Relaxed structures from a DFT study of TiCl4 adsorbed on Ru(0001), with a full layer of H in fcc hollows

They can include metastable forms and reference structures, such as a clean host or a free molecule. Learned potentials proposed many of the starting structures, and made any amorphous part.

A slab (Cl4H16Ru64Ti), relaxed in r2SCAN+rVV10 with the first 32 atoms held:
85
Lattice="10.788 0 0 -5.394 9.3427 0 0 0 28" pbc="T T F"
Ru 0 1.557 5
Ru 2.697 1.557 5
Ru 5.394 1.557 5
Ru 8.091 1.557 5
Ru -1.349 3.893 5
Ru 1.349 3.893 5
Ru 4.045 3.893 5
Ru 6.743 3.893 5
Ru -2.697 6.229 5
Ru 0 6.229 5
Ru 2.697 6.229 5
Ru 5.394 6.229 5
Ru -4.045 8.564 5
Ru -1.349 8.564 5
Ru 1.349 8.564 5
Ru 4.045 8.564 5
Ru 1.349 0.779 7.126
Ru 4.045 0.779 7.126
Ru 6.743 0.779 7.126
Ru 9.44 0.779 7.126
Ru 0 3.114 7.126
Ru 2.697 3.114 7.126
Ru 5.394 3.114 7.126
Ru 8.091 3.114 7.126
Ru -1.349 5.45 7.126
Ru 1.349 5.45 7.126
Ru 4.045 5.45 7.126
Ru 6.743 5.45 7.126
Ru -2.697 7.786 7.126
Ru 0 7.786 7.126
Ru 2.697 7.786 7.126
Ru 5.394 7.786 7.126
Ru 0.005 1.554 9.234
Ru 2.702 1.555 9.234
Ru 5.399 1.555 9.232
Ru 8.096 1.555 9.232
Ru -1.344 3.89 9.232
Ru 1.354 3.89 9.234
Ru 4.051 3.89 9.232
Ru 6.747 3.891 9.232
Ru -2.692 6.226 9.232
Ru 0.005 6.226 9.231
Ru 2.702 6.226 9.232
Ru 5.399 6.225 9.231
Ru -4.04 8.562 9.232
Ru -1.344 8.561 9.232
Ru 1.353 8.562 9.233
Ru 4.051 8.561 9.232
Ru 1.356 0.775 11.337
Ru 4.053 0.774 11.338
Ru 6.75 0.775 11.337
Ru 9.446 0.774 11.338
Ru 0.009 3.11 11.336
Ru 2.704 3.11 11.337
Ru 5.402 3.11 11.337
Ru 8.098 3.11 11.337
Ru -1.341 5.446 11.337
Ru 1.356 5.447 11.338
Ru 4.054 5.447 11.337
Ru 6.75 5.446 11.338
Ru -2.689 7.781 11.337
Ru 0.007 7.781 11.337
Ru 2.705 7.781 11.337
Ru 5.401 7.78 11.337
H 1.358 2.33 12.369
H 4.064 2.322 12.367
H 6.753 2.331 12.374
H 9.441 2.322 12.366
H -2.684 4.664 12.375
H 0.013 4.677 12.366
H 2.704 4.678 12.365
H 5.401 4.664 12.375
H -4.035 7.005 12.375
H -1.339 7 12.374
H 1.359 7.001 12.374
H 4.057 7.001 12.375
H -2.677 9.334 12.367
H 0.01 9.337 12.374
H 2.708 9.337 12.374
H 5.392 9.333 12.365
Cl 1.299 0.295 15.155
Cl -0.489 3.371 15.155
Cl 3.068 3.38 15.157
Ti 1.292 2.348 15.876
Cl 1.291 2.348 18.048

A slab (Cl4H16Ru64Ti), relaxed in r2SCAN+rVV10 with the first 32 atoms held:
85
Lattice="10.788 0 0 -5.394 9.3427 0 0 0 28" pbc="T T F"
Ru 0 1.557 5
Ru 2.697 1.557 5
Ru 5.394 1.557 5
Ru 8.091 1.557 5
Ru -1.349 3.893 5
Ru 1.349 3.893 5
Ru 4.045 3.893 5
Ru 6.743 3.893 5
Ru -2.697 6.229 5
Ru 0 6.229 5
Ru 2.697 6.229 5
Ru 5.394 6.229 5
Ru -4.045 8.564 5
Ru -1.349 8.564 5
Ru 1.349 8.564 5
Ru 4.045 8.564 5
Ru 1.349 0.779 7.126
Ru 4.045 0.779 7.126
Ru 6.743 0.779 7.126
Ru 9.44 0.779 7.126
Ru 0 3.114 7.126
Ru 2.697 3.114 7.126
Ru 5.394 3.114 7.126
Ru 8.091 3.114 7.126
Ru -1.349 5.45 7.126
Ru 1.349 5.45 7.126
Ru 4.045 5.45 7.126
Ru 6.743 5.45 7.126
Ru -2.697 7.786 7.126
Ru 0 7.786 7.126
Ru 2.697 7.786 7.126
Ru 5.394 7.786 7.126
Ru 0.005 1.554 9.233
Ru 2.703 1.554 9.233
Ru 5.399 1.554 9.233
Ru 8.096 1.554 9.233
Ru -1.344 3.89 9.23
Ru 1.353 3.89 9.233
Ru 4.051 3.89 9.229
Ru 6.747 3.89 9.233
Ru -2.692 6.226 9.233
Ru 0.006 6.226 9.233
Ru 2.702 6.226 9.233
Ru 5.399 6.226 9.232
Ru -4.04 8.562 9.234
Ru -1.344 8.562 9.233
Ru 1.354 8.562 9.23
Ru 4.05 8.562 9.232
Ru 1.356 0.772 11.337
Ru 4.054 0.774 11.339
Ru 6.75 0.773 11.338
Ru 9.447 0.774 11.339
Ru 0.006 3.111 11.336
Ru 2.707 3.111 11.336
Ru 5.4 3.111 11.337
Ru 8.1 3.111 11.338
Ru -1.341 5.444 11.336
Ru 1.356 5.446 11.338
Ru 4.053 5.443 11.336
Ru 6.75 5.445 11.339
Ru -2.691 7.783 11.337
Ru 0.009 7.782 11.336
Ru 2.702 7.783 11.336
Ru 5.404 7.783 11.336
H -1.337 2.328 12.376
H 1.359 2.344 12.358
H 4.053 2.328 12.376
H 6.753 2.33 12.371
H -2.687 4.669 12.376
H 0.01 4.666 12.375
H 2.708 4.665 12.375
H 5.405 4.669 12.376
H -4.036 6.994 12.37
H -1.327 6.995 12.359
H 1.359 7.002 12.375
H 4.044 6.994 12.358
H -5.39 9.341 12.37
H -2.681 9.341 12.37
H 0.007 9.336 12.376
H 2.71 9.337 12.376
Cl 1.374 1.284 15.168
Cl -2.294 7.521 15.162
Cl 4.942 7.578 15.164
Ti -4.053 8.574 15.89
Cl -4.054 8.57 18.062

A slab (Cl4H16Ru64Ti), relaxed in r2SCAN+rVV10 with the first 32 atoms held:
85
Lattice="10.788 0 0 -5.394 9.3427 0 0 0 28" pbc="T T F"
Ru 0 1.557 5
Ru 2.697 1.557 5
Ru 5.394 1.557 5
Ru 8.091 1.557 5
Ru -1.349 3.893 5
Ru 1.349 3.893 5
Ru 4.045 3.893 5
Ru 6.743 3.893 5
Ru -2.697 6.229 5
Ru 0 6.229 5
Ru 2.697 6.229 5
Ru 5.394 6.229 5
Ru -4.045 8.564 5
Ru -1.349 8.564 5
Ru 1.349 8.564 5
Ru 4.045 8.564 5
Ru 1.349 0.779 7.126
Ru 4.045 0.779 7.126
Ru 6.743 0.779 7.126
Ru 9.44 0.779 7.126
Ru 0 3.114 7.126
Ru 2.697 3.114 7.126
Ru 5.394 3.114 7.126
Ru 8.091 3.114 7.126
Ru -1.349 5.45 7.126
Ru 1.349 5.45 7.126
Ru 4.045 5.45 7.126
Ru 6.743 5.45 7.126
Ru -2.697 7.786 7.126
Ru 0 7.786 7.126
Ru 2.697 7.786 7.126
Ru 5.394 7.786 7.126
Ru 0.005 1.554 9.234
Ru 2.702 1.555 9.233
Ru 5.399 1.555 9.23
Ru 8.096 1.555 9.232
Ru -1.343 3.89 9.233
Ru 1.354 3.89 9.232
Ru 4.05 3.89 9.233
Ru 6.747 3.89 9.233
Ru -2.692 6.225 9.23
Ru 0.005 6.226 9.233
Ru 2.703 6.225 9.23
Ru 5.399 6.226 9.232
Ru -4.041 8.561 9.232
Ru -1.343 8.561 9.233
Ru 1.353 8.561 9.233
Ru 4.051 8.562 9.233
Ru 1.354 0.776 11.336
Ru 4.055 0.775 11.337
Ru 6.748 0.775 11.336
Ru 9.449 0.775 11.337
Ru 0.007 3.108 11.336
Ru 2.706 3.11 11.338
Ru 5.402 3.109 11.337
Ru 8.099 3.11 11.339
Ru -1.343 5.447 11.337
Ru 1.358 5.447 11.336
Ru 4.052 5.446 11.337
Ru 6.751 5.446 11.338
Ru -2.689 7.779 11.336
Ru 0.008 7.781 11.338
Ru 2.704 7.779 11.336
Ru 5.402 7.781 11.338
H -1.344 2.335 12.369
H 1.367 2.329 12.368
H 4.053 2.329 12.376
H 6.756 2.329 12.376
H -2.685 4.664 12.376
H 0.009 4.679 12.36
H 2.704 4.663 12.376
H 5.404 4.666 12.371
H -4.036 7.004 12.376
H -1.339 7.002 12.375
H 1.36 7.001 12.375
H 4.057 7.004 12.376
H -5.386 9.33 12.368
H -2.675 9.332 12.359
H 0.01 9.337 12.375
H 2.696 9.33 12.359
Cl 1.676 0.221 15.169
Cl 8.943 0.699 15.159
Cl 0.328 3.509 15.15
Ti 0.052 1.48 15.884
Cl 0.049 1.492 18.056

A slab (Cl4H16Ru64Ti), relaxed in r2SCAN+rVV10 with the first 32 atoms held:
85
Lattice="10.788 0 0 -5.394 9.3427 0 0 0 28" pbc="T T F"
Ru 0 1.557 5
Ru 2.697 1.557 5
Ru 5.394 1.557 5
Ru 8.091 1.557 5
Ru -1.349 3.893 5
Ru 1.349 3.893 5
Ru 4.045 3.893 5
Ru 6.743 3.893 5
Ru -2.697 6.229 5
Ru 0 6.229 5
Ru 2.697 6.229 5
Ru 5.394 6.229 5
Ru -4.045 8.564 5
Ru -1.349 8.564 5
Ru 1.349 8.564 5
Ru 4.045 8.564 5
Ru 1.349 0.779 7.126
Ru 4.045 0.779 7.126
Ru 6.743 0.779 7.126
Ru 9.44 0.779 7.126
Ru 0 3.114 7.126
Ru 2.697 3.114 7.126
Ru 5.394 3.114 7.126
Ru 8.091 3.114 7.126
Ru -1.349 5.45 7.126
Ru 1.349 5.45 7.126
Ru 4.045 5.45 7.126
Ru 6.743 5.45 7.126
Ru -2.697 7.786 7.126
Ru 0 7.786 7.126
Ru 2.697 7.786 7.126
Ru 5.394 7.786 7.126
Ru 0.005 1.554 9.234
Ru 2.702 1.554 9.233
Ru 5.4 1.555 9.232
Ru 8.096 1.554 9.23
Ru -1.343 3.889 9.232
Ru 1.353 3.891 9.233
Ru 4.05 3.89 9.233
Ru 6.747 3.891 9.234
Ru -2.692 6.226 9.231
Ru 0.005 6.226 9.232
Ru 2.702 6.226 9.233
Ru 5.399 6.226 9.232
Ru -4.041 8.562 9.231
Ru -1.343 8.562 9.231
Ru 1.353 8.561 9.234
Ru 4.05 8.562 9.232
Ru 1.357 0.776 11.336
Ru 4.053 0.775 11.337
Ru 6.751 0.775 11.338
Ru 9.446 0.775 11.338
Ru 0.008 3.11 11.339
Ru 2.705 3.109 11.338
Ru 5.402 3.11 11.339
Ru 8.099 3.11 11.337
Ru -1.34 5.445 11.336
Ru 1.355 5.446 11.338
Ru 4.054 5.446 11.338
Ru 6.749 5.445 11.336
Ru -2.689 7.782 11.334
Ru 0.009 7.781 11.336
Ru 2.705 7.781 11.339
Ru 5.401 7.781 11.336
H 5.407 0.003 12.366
H -1.337 2.329 12.375
H 1.358 2.333 12.376
H 4.055 2.328 12.376
H 6.753 2.331 12.375
H -2.681 4.66 12.365
H 0.009 4.668 12.376
H 2.707 4.666 12.373
H 5.401 4.663 12.375
H -4.033 7.018 12.365
H -1.353 6.995 12.365
H 1.362 7.001 12.375
H 4.058 7.002 12.376
H -2.675 9.328 12.367
H 2.706 9.337 12.375
H 5.394 9.335 12.365
Cl 7.369 5.828 15.178
Cl -0.695 8.119 15.186
Cl -4.052 9.328 15.184
Ti -2.721 7.759 15.898
Cl -2.731 7.745 18.07

A slab (Cl4H16Ru64Ti), relaxed in rev-vdW-DF2 with the first 32 atoms held:
85
Lattice="10.8452 0 0 -5.4226 9.3922 0 0 0 28.1484" pbc="T T F"
Ru 0 1.565 5.027
Ru 2.711 1.565 5.027
Ru 5.423 1.565 5.027
Ru 8.134 1.565 5.027
Ru -1.356 3.914 5.027
Ru 1.356 3.914 5.027
Ru 4.066 3.914 5.027
Ru 6.779 3.914 5.027
Ru -2.711 6.262 5.027
Ru 0 6.262 5.027
Ru 2.711 6.262 5.027
Ru 5.423 6.262 5.027
Ru -4.066 8.609 5.027
Ru -1.356 8.609 5.027
Ru 1.356 8.609 5.027
Ru 4.066 8.609 5.027
Ru 1.356 0.783 7.164
Ru 4.066 0.783 7.164
Ru 6.779 0.783 7.164
Ru 9.49 0.783 7.164
Ru 0 3.131 7.164
Ru 2.711 3.131 7.164
Ru 5.423 3.131 7.164
Ru 8.134 3.131 7.164
Ru -1.356 5.479 7.164
Ru 1.356 5.479 7.164
Ru 4.066 5.479 7.164
Ru 6.779 5.479 7.164
Ru -2.711 7.827 7.164
Ru 0 7.827 7.164
Ru 2.711 7.827 7.164
Ru 5.423 7.827 7.164
Ru 0.005 1.563 9.281
Ru 2.716 1.563 9.282
Ru 5.428 1.563 9.281
Ru 8.139 1.563 9.28
Ru -1.351 3.911 9.279
Ru 1.361 3.911 9.281
Ru 4.072 3.911 9.28
Ru 6.783 3.911 9.281
Ru -2.707 6.259 9.281
Ru 0.005 6.259 9.28
Ru 2.717 6.259 9.28
Ru 5.428 6.258 9.279
Ru -4.062 8.607 9.28
Ru -1.351 8.607 9.281
Ru 1.361 8.607 9.281
Ru 4.072 8.607 9.28
Ru 1.363 0.779 11.394
Ru 4.073 0.779 11.397
Ru 6.785 0.779 11.396
Ru 9.495 0.779 11.396
Ru 0.007 3.127 11.393
Ru 2.718 3.127 11.394
Ru 5.429 3.127 11.396
Ru 8.14 3.127 11.395
Ru -1.349 5.475 11.394
Ru 1.362 5.476 11.395
Ru 4.074 5.476 11.395
Ru 6.785 5.475 11.396
Ru -2.705 7.823 11.396
Ru 0.007 7.823 11.396
Ru 2.718 7.823 11.396
Ru 5.429 7.822 11.395
H -1.348 2.338 12.437
H 1.36 2.344 12.435
H 4.081 2.339 12.44
H 6.788 2.344 12.442
H -2.701 4.691 12.441
H 0.013 4.695 12.436
H 2.719 4.701 12.434
H 5.43 4.69 12.442
H -4.058 7.041 12.442
H -1.347 7.038 12.441
H 1.365 7.038 12.442
H 4.077 7.039 12.442
H -2.698 9.386 12.442
H 0.009 9.387 12.441
H 2.722 9.387 12.442
H 5.423 9.383 12.432
Cl 0.942 0.462 15.303
Cl 2.845 3.469 15.294
Cl -0.714 3.622 15.291
Ti 1.021 2.52 16.028
Cl 1.017 2.532 18.208

A slab (Cl4H16Ru64Ti), relaxed in vdW-DF2 with the first 32 atoms held:
85
Lattice="11.1785 0 0 -5.5893 9.6809 0 0 0 29.0136" pbc="T T F"
Ru 0 1.613 5.181
Ru 2.795 1.613 5.181
Ru 5.589 1.613 5.181
Ru 8.384 1.613 5.181
Ru -1.398 4.034 5.181
Ru 1.398 4.034 5.181
Ru 4.191 4.034 5.181
Ru 6.987 4.034 5.181
Ru -2.795 6.455 5.181
Ru 0 6.455 5.181
Ru 2.795 6.455 5.181
Ru 5.589 6.455 5.181
Ru -4.191 8.874 5.181
Ru -1.398 8.874 5.181
Ru 1.398 8.874 5.181
Ru 4.191 8.874 5.181
Ru 1.398 0.807 7.384
Ru 4.191 0.807 7.384
Ru 6.987 0.807 7.384
Ru 9.782 0.807 7.384
Ru 0 3.227 7.384
Ru 2.795 3.227 7.384
Ru 5.589 3.227 7.384
Ru 8.384 3.227 7.384
Ru -1.398 5.647 7.384
Ru 1.398 5.647 7.384
Ru 4.191 5.647 7.384
Ru 6.987 5.647 7.384
Ru -2.795 8.068 7.384
Ru 0 8.068 7.384
Ru 2.795 8.068 7.384
Ru 5.589 8.068 7.384
Ru 0.005 1.61 9.567
Ru 2.8 1.61 9.567
Ru 5.595 1.611 9.566
Ru 8.389 1.611 9.566
Ru -1.392 4.031 9.565
Ru 1.403 4.031 9.566
Ru 4.198 4.031 9.565
Ru 6.992 4.031 9.566
Ru -2.79 6.451 9.566
Ru 0.005 6.451 9.566
Ru 2.8 6.451 9.566
Ru 5.595 6.451 9.566
Ru -4.187 8.871 9.565
Ru -1.392 8.871 9.566
Ru 1.403 8.871 9.567
Ru 4.197 8.871 9.566
Ru 1.403 0.804 11.744
Ru 4.198 0.803 11.748
Ru 6.992 0.804 11.748
Ru 9.787 0.803 11.748
Ru 0.006 3.224 11.744
Ru 2.8 3.224 11.744
Ru 5.596 3.224 11.747
Ru 8.389 3.224 11.747
Ru -1.391 5.644 11.747
Ru 1.403 5.644 11.748
Ru 4.198 5.644 11.747
Ru 6.992 5.644 11.748
Ru -2.788 8.064 11.747
Ru 0.006 8.064 11.748
Ru 2.801 8.064 11.748
Ru 5.595 8.064 11.747
H 1.405 2.417 12.763
H 4.202 2.412 12.764
H 6.993 2.418 12.771
H 9.782 2.412 12.765
H -2.786 4.836 12.771
H 0.008 4.845 12.765
H 2.798 4.844 12.765
H 5.593 4.836 12.771
H -4.186 7.26 12.771
H -1.392 7.257 12.771
H 1.403 7.257 12.77
H 4.199 7.257 12.771
H -2.782 9.676 12.764
H 0.005 9.678 12.771
H 2.801 9.678 12.77
H 5.589 9.676 12.765
Cl 1.481 0.311 15.734
Cl -0.332 3.445 15.731
Cl 3.287 3.449 15.734
Ti 1.478 2.402 16.476
Cl 1.473 2.404 18.688
